Relaxed crystal structures

Ga2SnO4Cl2 (C2/m), relaxed in r2SCAN+rVV10:
{"group": "C2/m", "cell": {"a": 20.984, "b": 3.211, "c": 4.595, "beta": 83.35}, "sites": [["Sn", "2a", 0, 0, 0], ["Ga", "4i", 0.5993, 0, 0.4723], ["O", "4i", 0.5399, 0, 0.1946], ["O", "4i", 0.0758, 0, 0.6698], ["Cl", "4i", 0.6934, 0, 0.2586]]}

GaSnO3Cl (R-3), relaxed in r2SCAN+rVV10:
{"group": "R-3", "cell": {"a": 5.242, "c": 29.993}, "sites": [["Sn", "6c", 0, 0, 0.3333], ["Ga", "6c", 0, 0, 0.0606], ["Cl", "6c", 0, 0, 0.1305], ["O", "18f", 0.3361, 0.0001, 0.0367]]}

GaOCl (Pmmn), relaxed in r2SCAN+rVV10:
{"group": "Pmmn", "origin": 2, "cell": {"a": 3.725, "b": 3.245, "c": 7.871}, "sites": [["Ga", "2b", 0.25, 0.75, 0.1141], ["O", "2a", 0.25, 0.25, 0.9503], ["Cl", "2a", 0.25, 0.25, 0.3278]]}

Ga2SnO4Cl2 (C2/m), relaxed in r2SCAN+rVV10:
{"group": "C2/m", "cell": {"a": 12.297, "b": 3.216, "c": 7.325, "beta": 110.36}, "sites": [["Sn", "2a", 0, 0, 0], ["Ga", "4i", 0.6617, 0, 0.8341], ["O", "4i", 0.173, 0, 0.0213], ["O", "4i", 0.5017, 0, 0.8191], ["Cl", "4i", 0.156, 0, 0.6025]]}

Ga2SnO4Cl2 (C2/m), relaxed in r2SCAN+rVV10:
{"group": "C2/m", "cell": {"a": 19.153, "b": 3.119, "c": 4.767, "beta": 84.44}, "sites": [["Sn", "2a", 0, 0, 0], ["Ga", "4i", 0.6092, 0, 0.4657], ["O", "4i", 0.5461, 0, 0.1909], ["O", "4i", 0.0802, 0, 0.6791], ["Cl", "4i", 0.1921, 0, 0.2611]]}

InGaO2Cl2 (P2/c), relaxed in r2SCAN+rVV10:
{"group": "P2/c", "cell": {"a": 5.196, "b": 7.954, "c": 5.145, "beta": 97.31}, "sites": [["In", "2e", 0, 0.1347, 0.25], ["Ga", "2f", 0.5, 0.8973, 0.25], ["O", "4g", 0.2653, 0.0474, 0.9982], ["Cl", "4g", 0.264, 0.3367, 0.5287]]}
